Relaxed structures: I41/amd Sn(110) on P63/mmc Pr(0001)

8 cells of Sn(110) on 9 of Pr(0001), with [001] along [1-100]; the film is strained by +1.6% and +1.3% in the plane and −0.9% along its normal. The learned potential PET-MAD placed the film on the substrate, for up to three pairs of terminations. DFT then relaxed up to 6 Å on each side of the interface, with the rest of the substrate held and the rest of the film rigid, and the same atoms of each slab alone.

The interface (Pr36Sn48), relaxed in r2SCAN+rVV10:
84
Lattice="0 6.4556 0 -16.7722 -3.2278 0 0 0 34.56" pbc="T T F"
Pr -16.767 -1.082 6.647
Pr -13.04 -1.082 6.647
Pr -9.313 -1.082 6.647
Pr -14.904 2.146 6.647
Pr -11.176 2.146 6.647
Pr -7.449 2.146 6.647
Pr -3.722 2.146 6.647
Pr -5.586 5.374 6.647
Pr -1.859 5.374 6.647
Pr -14.899 -0.009 9.433
Pr -11.172 -0.009 9.433
Pr -7.445 -0.009 9.433
Pr -3.718 -0.009 9.433
Pr -16.763 3.219 9.433
Pr -13.035 3.219 9.433
Pr -9.308 3.219 9.433
Pr -5.581 3.219 9.433
Pr -1.854 3.219 9.433
Pr -16.668 1.073 12.347
Pr -14.937 -2.031 12.368
Pr -11.087 -1.956 12.404
Pr -1.88 0.921 12.443
Pr -9.395 1.108 12.397
Pr -7.353 4.198 12.433
Pr -13.046 1.015 12.484
Pr -5.396 1.179 12.561
Pr -3.87 4.404 12.564
Pr -12.963 3.236 15.018
Pr -7.487 -0.021 15.123
Pr -16.5 3.05 15.146
Pr -1.776 3.14 15.086
Pr -9.46 3.265 15.115
Pr -14.967 -0.156 15.812
Pr -11.142 0.129 16.09
Pr -3.203 -0.051 16.279
Pr -6.079 3.262 16.288
Sn -8.676 -1.538 17.778
Sn -0.607 1.532 17.762
Sn -8.677 1.629 17.782
Sn -13.417 1.808 17.843
Sn -3.41 3.12 17.809
Sn -0.624 4.634 17.777
Sn -13.024 -1.799 17.914
Sn -5.828 0.11 17.875
Sn -11.03 1.326 19.704
Sn -15.268 -1.367 19.835
Sn -2.808 0.649 19.769
Sn -6.667 2.521 19.838
Sn -10.829 -1.939 19.903
Sn -15.384 1.846 20.024
Sn -6.953 -1.001 20.25
Sn -2.477 4.181 20.267
Sn -13.084 -1.725 22.027
Sn -9.098 0.05 21.953
Sn -0.639 0.1 21.97
Sn -13.085 1.496 22.017
Sn -4.713 1.542 21.956
Sn -8.836 3.037 21.978
Sn -0.456 3.079 22.058
Sn -4.724 4.777 22.098
Sn -15.223 -2.46 24.068
Sn -11.03 -0.846 24.068
Sn -15.223 0.768 24.068
Sn -6.837 0.768 24.068
Sn -11.03 2.382 24.068
Sn -2.644 2.382 24.068
Sn -6.837 3.995 24.068
Sn -2.644 5.609 24.068
Sn -8.932 -1.656 26.171
Sn -13.125 -0.042 26.171
Sn -4.739 -0.042 26.171
Sn -8.932 1.572 26.171
Sn -0.546 1.572 26.171
Sn -13.125 3.186 26.171
Sn -4.739 3.186 26.171
Sn -0.546 4.8 26.171
Sn -15.215 -0.861 28.126
Sn -6.829 -0.862 28.126
Sn -11.022 0.753 28.126
Sn -2.635 0.753 28.126
Sn -15.215 2.366 28.126
Sn -6.829 2.366 28.126
Sn -11.022 3.98 28.126
Sn -2.635 3.98 28.126

The strained slab of I41/amd Sn(110) alone (Sn48), relaxed in r2SCAN+rVV10:
48
Lattice="0 6.4556 0 -16.7722 -3.2278 0 0 0 24" pbc="T T F"
Sn -12.635 -0.79 6.862
Sn -4.25 -0.79 6.862
Sn -8.443 0.825 6.863
Sn -0.056 0.82 6.864
Sn -12.636 2.439 6.859
Sn -4.25 2.438 6.862
Sn -8.444 4.054 6.862
Sn -0.056 4.051 6.859
Sn -14.96 -0.88 8.747
Sn -6.574 -0.876 8.748
Sn -10.769 0.739 8.747
Sn -2.382 0.737 8.748
Sn -14.959 2.345 8.748
Sn -6.575 2.353 8.748
Sn -10.769 3.965 8.748
Sn -2.381 3.964 8.746
Sn -12.858 -2.107 10.967
Sn -8.664 -0.499 10.968
Sn -12.858 1.119 10.968
Sn -4.47 1.112 10.968
Sn -8.663 2.728 10.968
Sn -0.278 2.727 10.968
Sn -4.47 4.339 10.968
Sn -0.277 5.954 10.968
Sn -15.109 -2.481 12.996
Sn -10.916 -0.867 12.996
Sn -15.109 0.747 12.996
Sn -6.723 0.747 12.996
Sn -10.916 2.361 12.996
Sn -2.53 2.361 12.996
Sn -6.723 3.975 12.996
Sn -2.53 5.589 12.996
Sn -8.818 -1.677 15.099
Sn -13.011 -0.063 15.099
Sn -4.625 -0.063 15.099
Sn -8.818 1.551 15.099
Sn -0.432 1.551 15.099
Sn -13.011 3.165 15.099
Sn -4.625 3.165 15.099
Sn -0.432 4.779 15.099
Sn -15.101 -0.882 17.054
Sn -6.715 -0.882 17.054
Sn -10.908 0.732 17.054
Sn -2.522 0.732 17.054
Sn -15.101 2.346 17.054
Sn -6.715 2.345 17.054
Sn -10.908 3.959 17.054
Sn -2.522 3.959 17.054
